Relaxed structures from a DFT study of interstitial C next to interstitial H in Si (Fd-3m)

They can include metastable forms and reference structures, such as a clean host or a free molecule. Learned potentials proposed many of the starting structures, and made any amorphous part.

A periodic cell (CHSi256, charge +1), relaxed in DD-r2SCAN (8.5% exact exchange):
258
Lattice="-10.8755 10.8755 10.8755 10.8755 -10.8755 10.8755 10.8755 10.8755 -10.8755" pbc="T T T"
Si 10.869 8.158 -8.155
Si 8.144 10.864 -8.144
Si 9.486 6.822 -6.798
Si 12.231 9.513 -6.794
Si 9.511 12.231 -6.787
Si 6.794 14.95 -6.794
Si 6.936 9.655 -6.49
Si 10.853 5.448 -5.442
Si 13.59 8.156 -5.434
Si 5.437 16.31 -5.434
Si 5.451 5.389 -5.344
Si 8.239 8.137 -5.296
Si 5.417 10.958 -5.296
Si 9.509 4.082 -4.075
Si 12.226 6.799 -4.077
Si 4.079 14.946 -4.077
Si 4.064 4.045 -4.022
Si 6.801 6.79 -4.014
Si 4.071 9.52 -4.014
Si 9.575 9.535 -3.995
Si 6.815 12.294 -3.995
Si 5.444 2.698 -2.686
Si 2.711 5.43 -2.685
Si 8.167 5.422 -2.682
Si 13.59 5.435 -2.722
Si 10.913 8.15 -2.669
Si 5.436 8.156 -2.673
Si 2.703 10.886 -2.682
Si 8.165 10.885 -2.678
Si 5.43 13.632 -2.669
Si 9.525 1.356 -1.356
Si 12.233 4.074 -1.358
Si 17.669 4.073 -1.363
Si 14.953 6.795 -1.362
Si 4.075 17.672 -1.362
Si 4.074 1.345 -1.343
Si 1.348 4.068 -1.341
Si 6.801 4.065 -1.333
Si 4.072 6.791 -1.33
Si 9.525 6.794 -1.335
Si 1.346 9.52 -1.333
Si 6.801 9.52 -1.33
Si 4.074 12.244 -1.335
Si 2.712 2.707 0.01
Si 8.168 2.704 0.013
Si 13.601 2.711 -0.006
Si 19.024 2.702 -0.002
Si 5.438 5.428 0.017
Si 10.885 5.428 0.012
Si 16.311 5.433 -0.004
Si 2.709 8.157 0.017
Si 8.161 8.152 0.017
Si 5.433 10.88 0.017
Si 2.709 13.605 0.012
Si 2.713 19.03 -0.004
Si 1.347 1.346 1.361
Si 6.801 1.348 1.364
Si 12.314 1.284 1.36
Si 17.648 1.342 1.354
Si 9.549 4.044 1.366
Si 4.073 4.067 1.367
Si 14.956 4.07 1.356
Si 1.348 6.792 1.367
Si 6.805 6.785 1.369
Si 12.245 6.792 1.365
Si 4.066 9.524 1.369
Si 9.521 9.515 1.368
Si 6.796 12.241 1.368
Si 1.324 12.269 1.366
Si 4.073 14.964 1.365
Si 1.351 17.675 1.356
Si 5.437 -2.713 2.72
Si 13.727 -0.132 2.694
Si 2.713 -0.01 2.715
Si 8.164 -0.01 2.72
Si -0.009 2.711 2.718
Si 5.439 2.708 2.718
Si 10.929 2.667 2.713
Si 16.314 2.713 2.721
Si 2.712 5.432 2.719
Si 8.177 5.415 2.716
Si 13.602 5.429 2.72
Si -0.011 8.158 2.718
Si 5.436 8.156 2.718
Si 10.884 8.153 2.719
Si 2.696 10.896 2.716
Si 8.16 10.879 2.719
Si -0.053 13.648 2.713
Si 5.434 13.603 2.719
Si 2.71 16.322 2.72
Si 16.348 -2.684 3.433
Si 4.074 -4.068 4.073
Si 9.517 -4.076 4.084
Si 6.8 -1.364 4.079
Si 12.264 -1.381 4.071
Si 4.076 1.347 4.07
Si 9.535 1.343 4.071
Si 14.978 1.329 4.077
Si 1.351 4.071 4.074
Si 6.805 4.067 4.07
Si 12.25 4.06 4.074
Si -1.372 6.795 4.07
Si 4.075 6.794 4.071
Si 9.525 6.787 4.071
Si 1.347 9.524 4.07
Si 6.798 9.517 4.071
Si 4.068 12.245 4.071
Si -1.376 12.254 4.071
Si 1.34 14.969 4.074
Si 14.844 -4.188 4.25
Si 5.437 -5.422 5.424
Si 10.874 -5.435 5.446
Si 8.158 -2.718 5.444
Si 0.003 -0.003 5.447
Si 5.436 -0.009 5.432
Si 10.897 -0.012 5.431
Si -2.723 2.723 5.447
Si 2.715 2.706 5.422
Si 8.168 2.705 5.424
Si 13.604 2.696 5.433
Si -0.013 5.434 5.422
Si 5.44 5.431 5.42
Si 10.886 5.425 5.426
Si -2.728 8.156 5.432
Si 2.711 8.159 5.42
Si 8.162 8.153 5.42
Si -5.438 10.878 5.444
Si -0.014 10.887 5.423
Si 5.433 10.881 5.42
Si -2.731 13.616 5.431
Si 2.706 13.605 5.426
Si 13.546 -2.705 5.531
Si 9.514 -6.799 6.799
Si 6.796 -4.079 6.799
Si 4.078 -1.361 6.798
Si 9.524 -1.36 6.797
Si 6.802 1.348 6.78
Si 1.362 1.36 6.799
Si 12.238 1.353 6.801
Si -1.36 4.081 6.799
Si 4.078 4.064 6.767
Si 9.522 4.067 6.78
Si -4.081 6.797 6.798
Si 1.344 6.797 6.767
Si 6.799 6.793 6.774
Si 12.256 6.791 6.77
Si -6.798 9.516 6.799
Si -1.371 9.522 6.78
Si 4.074 9.519 6.774
Si 9.528 9.517 6.766
Si -4.079 12.244 6.797
Si 1.348 12.241 6.78
Si 6.797 12.247 6.766
Si 4.071 14.975 6.77
Si 12.201 -4.092 6.854
Si 5.436 2.705 8.127
Si 2.696 5.416 8.101
Si 8.16 5.431 8.127
Si -0.014 8.155 8.127
Si 5.436 8.156 8.123
Si 10.906 8.163 8.11
Si 2.712 10.879 8.127
Si 8.17 10.889 8.107
Si 5.444 13.626 8.11
Si 10.874 -8.158 8.158
Si 8.155 -5.439 8.16
Si 5.437 -2.719 8.157
Si 10.854 -2.712 8.189
Si 2.721 -0.001 8.158
Si 8.16 0.004 8.154
Si -0.004 2.716 8.156
Si 10.875 2.718 8.154
Si -2.721 5.441 8.158
Si 13.591 5.434 8.153
Si -5.439 8.157 8.157
Si -8.159 10.874 8.16
Si -2.716 10.879 8.154
Si -0.002 13.594 8.154
Si 4.052 6.771 9.437
Si 9.569 6.781 9.44
Si 6.814 9.533 9.448
Si 4.062 12.288 9.44
Si 9.501 -4.082 9.532
Si 1.385 -1.355 9.546
Si 6.799 -1.358 9.512
Si -1.35 1.369 9.54
Si 4.083 1.361 9.509
Si 9.512 1.369 9.519
Si -4.075 4.105 9.545
Si 1.359 4.078 9.504
Si 6.8 4.058 9.474
Si 12.23 4.077 9.517
Si -1.358 6.802 9.509
Si -4.077 9.518 9.512
Si 1.339 9.519 9.474
Si 12.229 9.513 9.513
Si 9.509 12.228 9.506
Si 8.225 8.156 10.75
Si 5.436 10.945 10.75
Si 5.384 5.388 10.787
Si 2.668 8.103 10.787
Si 10.863 -5.444 10.885
Si 2.736 -2.723 10.891
Si 8.146 -2.717 10.882
Si 0.007 0 10.889
Si 5.44 0.004 10.871
Si 10.86 0.011 10.888
Si -2.719 2.726 10.889
Si 2.712 2.716 10.865
Si 8.145 2.734 10.874
Si -0.004 5.432 10.865
Si 10.867 5.445 10.869
Si -5.442 5.456 10.891
Si -2.716 8.159 10.871
Si -5.436 10.866 10.882
Si 0.015 10.864 10.874
Si 10.858 10.868 10.873
Si 6.703 6.879 11.981
Si 4.159 9.422 11.981
Si 9.502 -6.809 12.237
Si 6.79 -4.082 12.233
Si 4.091 -1.357 12.239
Si 9.504 -1.355 12.24
Si 1.365 1.362 12.239
Si 6.793 1.367 12.232
Si -1.357 4.085 12.239
Si 4.077 4.067 12.225
Si 9.44 4.158 12.236
Si -4.076 6.811 12.239
Si 1.348 6.796 12.225
Si -6.801 9.51 12.233
Si -1.352 9.512 12.232
Si 9.498 9.492 12.229
C 5.687 8.407 12.537
H 6.46 9.18 12.486
Si 8.147 -5.443 13.59
Si 5.443 -2.719 13.595
Si 2.728 0.003 13.592
Si 8.146 0.008 13.596
Si 0.007 2.726 13.593
Si 5.433 2.723 13.596
Si -2.717 5.448 13.592
Si 2.712 5.431 13.57
Si 8.024 5.571 13.57
Si 0.003 8.152 13.596
Si 4.088 -4.082 14.948
Si 1.37 -1.359 14.946
Si -1.353 1.366 14.948
Si -4.079 4.09 14.946
Si 6.775 4.108 14.947
Si 6.792 -1.356 14.955
Si 4.08 1.361 14.959
Si 1.362 4.082 14.963
Si 2.734 -2.719 16.3
Si 0.011 0.005 16.297
Si -2.715 2.73 16.297
Si 2.722 2.718 16.321
Si 1.357 1.358 17.675

A periodic cell (CHSi256, net moment 1 μB), relaxed in DD-r2SCAN (8.5% exact exchange):
258
Lattice="-10.8755 10.8755 10.8755 10.8755 -10.8755 10.8755 10.8755 10.8755 -10.8755" pbc="T T T"
Si 10.861 8.156 -8.157
Si 9.476 6.819 -6.803
Si 12.224 9.511 -6.795
Si 9.501 12.223 -6.787
Si 6.793 14.944 -6.794
Si 6.907 9.641 -6.497
Si 5.441 5.387 -5.355
Si 10.847 5.451 -5.445
Si 13.586 8.156 -5.435
Si 10.871 10.868 -5.427
Si 8.15 13.595 -5.422
Si 5.437 16.306 -5.435
Si 8.226 8.146 -5.318
Si 5.446 10.967 -5.29
Si 9.508 4.083 -4.075
Si 12.222 6.799 -4.077
Si 4.079 14.941 -4.079
Si 4.071 4.045 -4.019
Si 6.798 6.789 -4.03
Si 4.074 9.517 -4.034
Si 9.565 9.525 -4.001
Si 6.811 12.307 -3.976
Si 5.44 2.695 -2.681
Si 2.71 5.427 -2.684
Si 8.161 5.427 -2.689
Si 13.588 5.436 -2.724
Si 5.435 8.156 -2.684
Si 10.909 8.154 -2.669
Si 2.711 10.878 -2.691
Si 8.166 10.885 -2.678
Si 5.432 13.643 -2.656
Si 9.528 1.354 -1.355
Si 12.235 4.071 -1.357
Si 17.668 4.071 -1.362
Si 14.952 6.794 -1.363
Si 4.075 17.671 -1.363
Si 4.074 1.341 -1.338
Si 1.35 4.066 -1.34
Si 6.802 4.065 -1.335
Si 4.074 6.792 -1.335
Si 9.523 6.792 -1.338
Si 1.347 9.521 -1.335
Si 6.8 9.518 -1.335
Si 4.073 12.243 -1.337
Si 2.709 2.703 0.013
Si 8.169 2.705 0.011
Si 13.596 2.706 -0.003
Si 19.021 2.698 -0.001
Si 5.437 5.428 0.015
Si 10.884 5.427 0.009
Si 16.309 5.43 -0.004
Si 2.71 8.156 0.014
Si 8.16 8.152 0.014
Si -0.014 10.887 0.011
Si 5.434 10.879 0.014
Si 2.709 13.603 0.01
Si 2.712 19.029 -0.005
Si 1.342 1.343 1.363
Si 6.803 1.347 1.364
Si 12.327 1.272 1.375
Si 17.647 1.334 1.351
Si 9.551 4.043 1.367
Si 4.073 4.066 1.366
Si 14.956 4.065 1.356
Si 1.348 6.792 1.366
Si 6.804 6.785 1.368
Si 12.245 6.79 1.364
Si 4.066 9.524 1.367
Si 9.522 9.515 1.367
Si 6.797 12.241 1.367
Si 1.324 12.27 1.368
Si 4.071 14.965 1.365
Si 1.347 17.675 1.355
Si 5.437 -2.711 2.723
Si 10.886 -2.722 2.721
Si 13.769 -0.172 2.687
Si 2.71 -0.013 2.716
Si 8.168 -0.01 2.719
Si 19.005 -0.024 2.742
Si -0.015 2.706 2.723
Si 5.439 2.707 2.718
Si 10.932 2.664 2.708
Si 16.312 2.706 2.72
Si 2.711 5.43 2.719
Si 8.177 5.415 2.714
Si 13.603 5.426 2.719
Si -0.011 8.158 2.718
Si 5.436 8.155 2.716
Si 10.885 8.152 2.718
Si 2.696 10.896 2.715
Si 8.16 10.879 2.719
Si -0.054 13.649 2.71
Si 5.434 13.604 2.718
Si 2.707 16.322 2.719
Si 16.107 -2.463 3.443
Si 4.072 -4.067 4.072
Si 9.524 -4.076 4.084
Si 6.803 -1.362 4.081
Si 12.286 -1.394 4.071
Si 4.075 1.344 4.069
Si 9.541 1.341 4.071
Si 14.989 1.311 4.078
Si 1.349 4.069 4.074
Si 6.806 4.065 4.07
Si 12.252 4.055 4.074
Si -1.373 6.794 4.07
Si 4.075 6.793 4.07
Si 9.527 6.786 4.07
Si 1.348 9.523 4.07
Si 6.798 9.516 4.071
Si 4.068 12.245 4.07
Si -1.377 12.255 4.072
Si 1.337 14.971 4.075
Si 14.859 -4.179 4.26
Si 5.437 -5.42 5.422
Si 8.162 -2.719 5.443
Si 5.437 -0.009 5.432
Si 10.909 -0.02 5.421
Si 2.714 2.703 5.422
Si 8.171 2.702 5.422
Si 13.611 2.687 5.424
Si -0.013 5.435 5.423
Si 5.441 5.429 5.42
Si 10.888 5.423 5.424
Si -2.729 8.156 5.431
Si 2.712 8.159 5.421
Si 8.163 8.151 5.42
Si -5.438 10.881 5.444
Si -0.015 10.887 5.422
Si 5.433 10.881 5.42
Si -2.733 13.619 5.428
Si 2.705 13.606 5.424
Si 10.876 -5.433 5.453
Si 13.541 -2.738 5.536
Si 9.514 -6.799 6.799
Si 6.798 -4.078 6.798
Si 4.076 -1.362 6.797
Si 9.53 -1.36 6.794
Si 6.803 1.348 6.781
Si 12.243 1.349 6.797
Si 1.359 1.357 6.798
Si -1.36 4.081 6.799
Si 4.078 4.061 6.765
Si 9.523 4.066 6.78
Si -4.081 6.796 6.797
Si 1.345 6.797 6.768
Si 6.8 6.792 6.774
Si 12.257 6.79 6.769
Si -6.798 9.517 6.799
Si -1.372 9.522 6.779
Si 4.074 9.518 6.775
Si 9.531 9.517 6.763
Si -4.079 12.246 6.798
Si 1.348 12.241 6.78
Si 6.797 12.248 6.766
Si 4.071 14.978 6.767
Si 12.19 -4.089 6.873
Si 5.438 2.705 8.128
Si 2.698 5.414 8.1
Si 8.162 5.429 8.126
Si -0.015 8.158 8.127
Si 5.437 8.155 8.124
Si 10.907 8.161 8.109
Si 2.711 10.881 8.126
Si 8.173 10.888 8.103
Si 5.441 13.629 8.106
Si 10.874 -8.159 8.159
Si 8.154 -5.44 8.161
Si 5.437 -2.72 8.156
Si 10.844 -2.714 8.201
Si 2.721 -0.001 8.159
Si 8.163 0.002 8.15
Si -0.003 2.715 8.157
Si 10.878 2.714 8.15
Si -2.719 5.442 8.161
Si 13.593 5.432 8.15
Si -5.438 8.156 8.157
Si -8.16 10.873 8.161
Si -2.716 10.881 8.154
Si -0.003 13.595 8.154
Si 4.053 6.766 9.435
Si 9.568 6.784 9.44
Si 6.821 9.533 9.443
Si 4.062 12.293 9.437
Si 9.493 -4.082 9.541
Si 1.385 -1.356 9.546
Si 6.8 -1.358 9.511
Si -1.349 1.367 9.541
Si 4.082 1.363 9.51
Si 9.513 1.368 9.518
Si 1.36 4.078 9.504
Si 6.799 4.06 9.476
Si 12.23 4.076 9.515
Si -1.355 6.803 9.511
Si -4.076 9.518 9.512
Si 1.338 9.521 9.474
Si 12.226 9.513 9.514
Si 9.509 12.227 9.506
Si -4.075 4.113 9.554
Si 8.215 8.145 10.749
Si 5.44 10.946 10.732
Si 5.393 5.396 10.79
Si 2.671 8.105 10.776
Si 10.862 -5.447 10.886
Si 2.737 -2.723 10.891
Si 8.14 -2.718 10.888
Si 0.01 0.002 10.891
Si 5.442 0.005 10.869
Si -2.716 2.728 10.89
Si 2.716 2.721 10.869
Si 8.147 2.735 10.872
Si 0.003 5.435 10.868
Si 10.866 5.442 10.867
Si -5.441 5.462 10.898
Si -2.713 8.161 10.872
Si -5.436 10.862 10.885
Si 0.021 10.869 10.878
Si 10.852 10.863 10.877
Si 6.693 6.89 12.002
Si 4.182 9.412 11.953
Si 9.501 -6.812 12.237
Si 6.786 -4.084 12.237
Si 4.093 -1.356 12.239
Si 9.503 -1.354 12.24
Si 1.367 1.366 12.241
Si 6.792 1.37 12.231
Si -1.353 4.086 12.24
Si 4.077 4.079 12.227
Si 9.436 4.16 12.238
Si -4.074 6.815 12.243
Si 1.359 6.797 12.227
Si -6.802 9.507 12.234
Si -1.346 9.512 12.232
Si 9.485 9.489 12.228
C 5.679 8.391 12.54
H 6.451 9.167 12.499
Si 8.145 -5.446 13.592
Si 5.441 -2.72 13.598
Si 2.731 0.005 13.593
Si 8.146 0.009 13.595
Si 0.01 2.73 13.598
Si 5.434 2.728 13.595
Si -2.713 5.449 13.594
Si 2.723 5.443 13.588
Si 8.017 5.575 13.558
Si 4.087 -4.085 14.949
Si 1.373 -1.359 14.944
Si -1.352 1.367 14.947
Si -4.078 4.091 14.945
Si 6.777 4.113 14.944
Si 6.792 -1.355 14.955
Si 4.081 1.366 14.959
Si 1.367 4.088 14.964
Si 2.735 -2.719 16.299
Si 0.014 0.004 16.295
Si -2.715 2.73 16.297
Si 2.724 2.721 16.324
Si 1.359 1.358 17.674

A periodic cell (CHSi256, charge -1), relaxed in DD-r2SCAN (8.5% exact exchange):
258
Lattice="-10.8755 10.8755 10.8755 10.8755 -10.8755 10.8755 10.8755 10.8755 -10.8755" pbc="T T T"
Si 12.228 9.512 -6.802
Si 9.5 12.234 -6.817
Si 8.155 8.139 -5.454
Si 10.848 10.872 -5.463
Si 13.591 8.155 -5.44
Si 14.974 4.083 -4.06
Si 6.789 6.781 -4.098
Si 12.231 6.793 -4.08
Si 4.091 9.514 -4.09
Si 9.504 9.505 -4.093
Si 6.798 12.236 -4.089
Si 4.094 14.966 -4.092
Si 16.325 2.719 -2.702
Si 8.149 5.42 -2.738
Si 13.594 5.439 -2.717
Si 5.442 8.145 -2.731
Si 10.853 8.14 -2.726
Si 2.745 10.877 -2.733
Si 8.151 10.869 -2.73
Si 5.445 13.601 -2.73
Si 2.736 16.321 -2.731
Si 6.8 4.063 -1.37
Si 12.229 4.076 -1.363
Si 4.097 6.777 -1.365
Si 9.499 6.778 -1.37
Si 14.942 6.805 -1.353
Si 1.421 9.486 -1.377
Si 6.797 9.507 -1.367
Si 12.195 9.499 -1.367
Si 4.094 12.237 -1.365
Si 9.504 12.234 -1.368
Si 1.388 14.962 -1.368
Si 14.965 1.357 -1.345
Si 20.375 1.355 -1.341
Si 5.445 0.014 -0.006
Si 2.718 2.717 -0.002
Si 8.159 2.71 -0.004
Si 13.592 2.719 -0.001
Si 0.004 5.444 0.004
Si 5.449 5.42 -0.002
Si 10.854 5.419 -0.003
Si 2.756 8.135 0
Si 8.15 8.144 -0.004
Si 13.541 8.131 -0.002
Si 0.086 10.835 -0.025
Si 5.445 10.871 -0.003
Si 10.853 10.87 -0.002
Si 2.738 13.598 -0.005
Si 0.083 16.385 -0.025
Si 0.003 21.746 -0.001
Si -1.292 9.49 1.318
Si 4.096 -1.339 1.359
Si 9.491 -1.331 1.358
Si 1.36 1.358 1.359
Si 6.791 1.371 1.36
Si 12.234 1.36 1.361
Si 17.668 1.357 1.36
Si -1.353 4.083 1.365
Si 4.081 4.072 1.361
Si 9.506 4.066 1.363
Si 14.947 4.085 1.359
Si 1.383 6.789 1.361
Si 6.799 6.784 1.363
Si 12.199 6.778 1.359
Si 4.098 9.506 1.365
Si 9.502 9.506 1.36
Si 1.39 12.233 1.359
Si 6.8 12.236 1.355
Si -1.182 15.038 1.369
Si 4.094 14.958 1.355
Si 1.412 17.713 1.357
Si -2.535 11.003 2.581
Si 5.447 -2.706 2.721
Si 10.835 -2.681 2.723
Si 2.719 0.001 2.722
Si 8.146 0.022 2.727
Si 13.595 -0.003 2.716
Si 19.028 -0.009 2.704
Si 0.006 2.72 2.723
Si 5.434 2.719 2.728
Si 10.878 2.72 2.724
Si 16.313 2.724 2.711
Si -2.715 5.45 2.714
Si 2.732 5.431 2.727
Si 8.152 5.424 2.729
Si 13.591 5.45 2.718
Si 0.03 8.15 2.717
Si 5.447 8.143 2.731
Si 10.851 8.142 2.726
Si 2.742 10.871 2.721
Si 8.147 10.866 2.724
Si 5.445 13.595 2.72
Si 2.747 16.327 2.717
Si 0.001 19.023 2.712
Si 0.078 13.612 2.752
Si 4.092 -4.068 4.081
Si 9.501 -4.068 4.083
Si 12.228 -1.354 4.08
Si 17.673 -1.371 4.066
Si 6.796 -1.347 4.088
Si 4.074 1.36 4.088
Si 9.516 1.369 4.09
Si 14.963 1.359 4.066
Si 1.368 4.079 4.089
Si 6.796 4.069 4.097
Si 12.236 4.087 4.083
Si -1.355 6.816 4.069
Si 4.096 6.779 4.097
Si 9.505 6.783 4.095
Si 1.387 9.509 4.083
Si 6.805 9.495 4.098
Si 12.206 9.507 4.081
Si -1.253 12.222 4.118
Si 4.098 12.228 4.086
Si 9.502 12.23 4.083
Si 1.417 14.964 4.1
Si -1.362 17.647 4.063
Si 5.444 -5.429 5.446
Si 8.152 -2.709 5.448
Si 13.592 -2.716 5.438
Si 10.879 0.008 5.445
Si 16.322 -0.003 5.424
Si -2.724 2.724 5.425
Si 13.616 2.726 5.42
Si -0.001 5.448 5.435
Si 2.735 8.145 5.444
Si -2.724 8.246 5.351
Si 13.586 8.159 5.432
Si 5.446 10.862 5.449
Si 10.853 10.868 5.447
Si -2.718 13.569 5.398
Si 8.149 13.592 5.445
Si 0.009 16.304 5.43
Si 10.847 -5.432 5.452
Si 5.433 0.003 5.452
Si 2.727 2.721 5.459
Si 8.161 2.721 5.461
Si 5.45 5.424 5.471
Si 10.863 5.425 5.457
Si 8.143 8.12 5.474
Si 0.064 10.868 5.477
Si 2.757 13.595 5.457
Si -4.069 6.857 6.739
Si 9.496 -6.794 6.811
Si 6.79 -4.063 6.81
Si 12.233 -4.081 6.796
Si 4.059 -1.354 6.799
Si 9.52 -1.357 6.807
Si 1.312 1.363 6.763
Si 6.793 1.362 6.814
Si 12.267 1.366 6.778
Si -1.37 4.09 6.784
Si 4.108 4.055 6.839
Si 9.496 4.091 6.836
Si 1.37 6.79 6.803
Si 12.232 6.797 6.796
Si -1.35 9.522 6.784
Si 4.094 9.497 6.812
Si 9.507 9.502 6.806
Si -4.078 12.234 6.778
Si 1.402 12.237 6.822
Si 6.798 12.229 6.808
Si -1.366 14.939 6.769
Si 6.828 6.732 6.864
Si 2.629 -0.017 8.11
Si -0.022 2.725 8.146
Si 10.922 2.733 8.122
Si -2.728 5.476 8.118
Si -5.435 8.173 8.135
Si 0.001 8.155 8.15
Si -2.714 10.879 8.143
Si -5.441 13.588 8.143
Si 0.001 13.592 8.146
Si 10.845 -8.154 8.182
Si 8.147 -5.429 8.167
Si 13.594 -5.443 8.154
Si 5.428 -2.701 8.169
Si 10.886 -2.719 8.159
Si 8.162 0.004 8.167
Si 5.432 2.662 8.224
Si 2.726 5.425 8.168
Si 5.448 8.125 8.168
Si 10.866 8.143 8.164
Si 2.743 10.867 8.174
Si 8.152 10.865 8.168
Si 8.085 5.303 8.295
Si 6.799 -6.791 9.532
Si 12.23 -6.797 9.518
Si 9.517 -4.072 9.517
Si 6.785 -1.338 9.535
Si 3.969 1.314 9.466
Si 9.649 1.302 9.456
Si -4.074 4.101 9.491
Si 1.338 4.077 9.513
Si -6.783 6.81 9.502
Si -1.369 6.806 9.506
Si 4.105 6.757 9.537
Si 9.5 6.765 9.5
Si -4.079 9.527 9.504
Si 1.368 9.507 9.516
Si 6.796 9.498 9.524
Si -6.801 12.235 9.506
Si -1.354 12.231 9.509
Si 6.758 3.756 9.841
Si 5.269 -0.069 10.816
Si 8.154 -8.154 10.891
Si 5.432 -5.428 10.88
Si 8.157 -2.71 10.872
Si -2.726 2.729 10.861
Si 2.685 2.718 10.874
Si -5.431 5.447 10.866
Si -0.02 5.445 10.869
Si 5.426 5.373 10.933
Si 2.725 8.137 10.874
Si 8.162 8.133 10.872
Si -8.123 8.187 10.867
Si -2.724 8.169 10.869
Si 0.005 10.873 10.873
Si 5.441 10.865 10.881
Si 8.524 2.614 10.984
Si 6.075 1.841 11.8
Si 6.796 -4.065 12.233
Si 4.01 -1.404 12.239
Si 1.33 1.359 12.233
Si -1.372 4.082 12.232
Si -4.078 6.807 12.232
Si 1.294 6.849 12.23
Si 6.794 6.779 12.23
Si 4.076 9.506 12.235
Si 9.516 9.504 12.226
Si 3.921 4.167 12.271
C 7.826 1.619 12.435
H 7.876 2.391 13.213
Si 5.443 -2.687 13.58
Si 2.676 -0.011 13.597
Si -0.023 2.718 13.597
Si -2.725 5.444 13.595
Si 8.164 5.405 13.565
Si 2.602 5.511 13.616
Si 5.436 8.142 13.59
Si 5.152 2.806 13.674
Si 6.828 -1.215 14.807
Si 6.797 -6.787 14.942
Si 4.085 -4.055 14.943
Si 6.758 4.041 14.911
Si 4.058 6.797 14.948
Si 3.971 1.347 15.018
Si -4.079 4.082 14.959
Si 1.314 4.087 14.97
Si 5.444 -5.418 16.297
Si 5.44 0.016 16.277
Si 5.428 5.42 16.29
Si 2.647 2.723 16.354
Si 4.083 -1.349 17.646
Si 1.311 1.36 17.702
Si 4.067 4.07 17.664
Si 2.715 0.003 19.019
Si 1.362 -1.362 20.382
